Relaxed structures: AlAs0.5625P0.4375/AlAs on AlAs0.5625P0.4375(001)

Each layer is strained to the substrate's lattice, and an alloy is one quasirandom cell.

Bulk AlAs, strained in its (001) plane (AlAs), relaxed in r2SCAN+rVV10:
{"group": "I-4m2", "cell": {"a": 3.944, "c": 5.749}, "sites": [["Al", "2a", 0, 0, 0], ["As", "2d", 0, 0.5, 0.75]]}

A superlattice of the two layers (48 Al, 39 As and 9 P atoms), relaxed in r2SCAN:
96
Lattice="7.8871 0 0 0 7.8871 0 0 0 33.963" pbc="T T T"
Al 3.981 0 0.696
Al 3.941 3.943 0.656
Al 0.003 3.955 0.672
Al 7.848 7.875 0.712
As 1.979 3.953 2.104
As 5.908 3.952 2.083
As 1.978 7.878 2.103
P 5.908 7.878 2.084
Al 5.912 1.93 3.452
Al 1.973 1.97 3.52
Al 5.877 5.956 3.485
Al 2.013 5.918 3.552
As 3.968 1.966 4.916
As 7.862 1.966 4.915
P 3.97 5.922 4.899
As 7.864 5.921 4.91
Al 7.835 3.947 6.339
Al 3.995 3.994 6.289
Al 3.989 7.837 6.298
Al 7.84 7.884 6.347
As 1.987 3.959 7.698
P 5.898 3.959 7.704
As 1.987 7.871 7.698
P 5.898 7.872 7.704
Al 5.868 1.972 9.022
Al 2.021 1.966 9.103
Al 1.974 5.922 9.148
Al 5.911 5.916 9.066
P 3.97 1.964 10.445
As 7.863 1.964 10.446
P 3.968 5.923 10.444
P 7.862 5.924 10.442
Al 3.958 3.946 11.764
Al 7.874 3.994 11.81
Al 7.835 7.838 11.844
Al 3.994 7.884 11.798
As 1.988 3.961 13.202
As 5.9 3.96 13.227
As 1.987 7.87 13.199
P 5.899 7.869 13.22
Al 5.913 1.927 14.58
Al 1.973 1.969 14.605
Al 5.862 5.958 14.634
Al 2.027 5.919 14.659
As 3.95 1.964 16.026
As 7.88 1.963 16.023
P 3.951 5.924 16.044
As 7.881 5.923 16.022
Al 7.878 3.946 17.445
Al 3.953 3.981 17.416
Al 3.943 7.851 17.432
Al 0.001 7.884 17.461
As 1.98 3.95 18.858
As 5.907 3.95 18.875
As 1.98 7.88 18.879
As 5.907 7.881 18.878
Al 1.98 1.976 20.297
Al 5.907 1.972 20.302
Al 1.973 5.911 20.31
Al 5.915 5.915 20.315
As 0.002 1.973 21.728
As 3.942 1.973 21.743
As 0.002 5.914 21.743
As 3.942 5.914 21.746
Al 0.001 0.003 23.171
Al 3.943 0.001 23.176
Al 0 3.94 23.173
Al 3.943 3.943 23.178
As 1.971 0.001 24.609
As 5.917 0.001 24.608
As 1.971 3.942 24.609
As 5.917 3.942 24.609
Al 1.972 1.972 26.043
Al 5.916 1.972 26.044
Al 1.971 5.915 26.042
Al 5.916 5.914 26.043
As 0.001 1.973 27.477
As 3.943 1.973 27.477
As 0.001 5.913 27.477
As 3.943 5.913 27.478
Al 0 0 28.906
Al 3.944 0.001 28.908
Al 0.003 3.943 28.913
Al 3.94 3.942 28.915
As 1.97 0.002 30.339
As 5.917 0.002 30.34
As 5.917 3.941 30.343
As 1.97 3.941 30.359
Al 1.965 1.961 31.789
Al 5.922 1.971 31.779
Al 1.972 5.926 31.779
Al 5.915 5.916 31.769
As 3.948 1.96 33.207
As 7.883 1.961 33.23
As 3.948 5.926 33.206
As 7.882 5.927 33.207
